Relaxed structures from a DFT study of the aqueous equilibrium [PtCl5(H2O)]⁻ + Cl⁻ ⇌ [PtCl6]²⁻ + H2O

They can include metastable forms and fragments. Learned potentials proposed many of the starting structures.

A dissolved species (6 Cl and 1 Pt atoms, charge -2, singlet), relaxed in B3LYP-D4 in a continuum of water:
7
pbc="F F F"
Pt 0 0 0
Cl 1.568 -1.677 0.598
Cl -1.568 1.677 -0.597
Cl -1.773 -1.554 0.276
Cl -0.195 0.631 2.279
Cl 0.195 -0.631 -2.279
Cl 1.773 1.554 -0.276

A dissolved species with 12 outer waters (6 Cl, 24 H, 12 O and 1 Pt atoms, charge -2, singlet), relaxed in B3LYP-D4 in a continuum of water:
43
pbc="F F F"
Pt 0.856 2.04 0.26
Cl 2.156 0.076 0.022
Cl -0.457 3.995 0.516
Cl -1.071 0.693 0.463
Cl 1.193 1.931 2.601
Cl 0.529 2.131 -2.084
Cl 2.804 3.366 0.035
O -4.422 1.549 0.402
H -3.688 1.146 -0.087
H -3.967 2.078 1.102
O 3.457 2.61 -5.609
H 3.421 2.059 -4.789
H 2.594 2.479 -6.029
O -0.014 -2.352 -0.479
H -0.911 -2.386 -0.057
H 0.371 -1.509 -0.172
O -2.441 -2.526 0.785
H -2.267 -2.138 1.678
H -3.102 -1.943 0.382
O 0.922 -1.466 3.092
H 1.192 -2.221 2.515
H 1.169 -0.661 2.605
O -3.052 3.024 2.306
H -2.297 3.316 1.759
H -2.652 2.352 2.91
O -0.124 -1.015 -2.952
H -0.046 -0.1 -2.621
H -0.169 -1.563 -2.136
O 1.525 -3.613 1.448
H 0.965 -3.31 0.693
H 1.095 -4.418 1.774
O 2.421 -1.404 -3.907
H 1.483 -1.307 -3.602
H 2.362 -1.544 -4.864
O -1.73 1.23 3.937
H -1.862 0.283 3.704
H -0.857 1.439 3.554
O 3.415 1.101 -3.304
H 3.105 0.192 -3.537
H 2.689 1.462 -2.763
O -1.78 -1.489 3.25
H -0.785 -1.52 3.212
H -2.027 -2.065 3.99

A dissolved species with 12 outer waters (6 Cl, 24 H, 12 O and 1 Pt atoms, charge -2, singlet), relaxed in B3LYP-D4 in a continuum of water:
43
pbc="F F F"
Pt 0.244 0.97 0.652
Cl 1.472 -1.053 0.494
Cl -0.989 2.978 0.843
Cl -1.774 -0.254 0.806
Cl 0.502 0.876 3.014
Cl 0.013 1.065 -1.693
Cl 2.251 2.219 0.5
O -3.244 -1.05 4.572
H -3.844 -0.901 3.805
H -2.441 -1.481 4.204
O 3.49 1.501 -2.45
H 3.378 0.513 -2.46
H 3.034 1.779 -1.632
O 6.156 2.205 -2.283
H 5.205 1.948 -2.358
H 6.442 2.356 -3.196
O 2.041 2.46 -4.607
H 2.566 2.124 -3.842
H 2.698 2.63 -5.298
O -0.921 -1.893 -2.68
H -0.731 -1.008 -2.313
H -0.987 -2.47 -1.885
O -4.977 -0.295 2.512
H -4.868 -0.76 1.669
H -4.589 0.604 2.365
O -0.798 -2.091 3.647
H -0.37 -1.26 3.363
H -0.92 -2.591 2.825
O -3.838 2.217 2.427
H -3.138 2.302 1.754
H -3.328 2.061 3.261
O 1.366 -2.265 -4.127
H 0.51 -2.168 -3.635
H 1.261 -1.717 -4.92
O 3.123 -1.183 -2.305
H 2.515 -1.551 -2.994
H 2.585 -1.166 -1.49
O -1.162 -3.262 -0.243
H -0.293 -3.608 0.015
H -1.23 -2.405 0.223
O -2.312 1.546 4.622
H -2.635 0.612 4.693
H -1.464 1.463 4.147
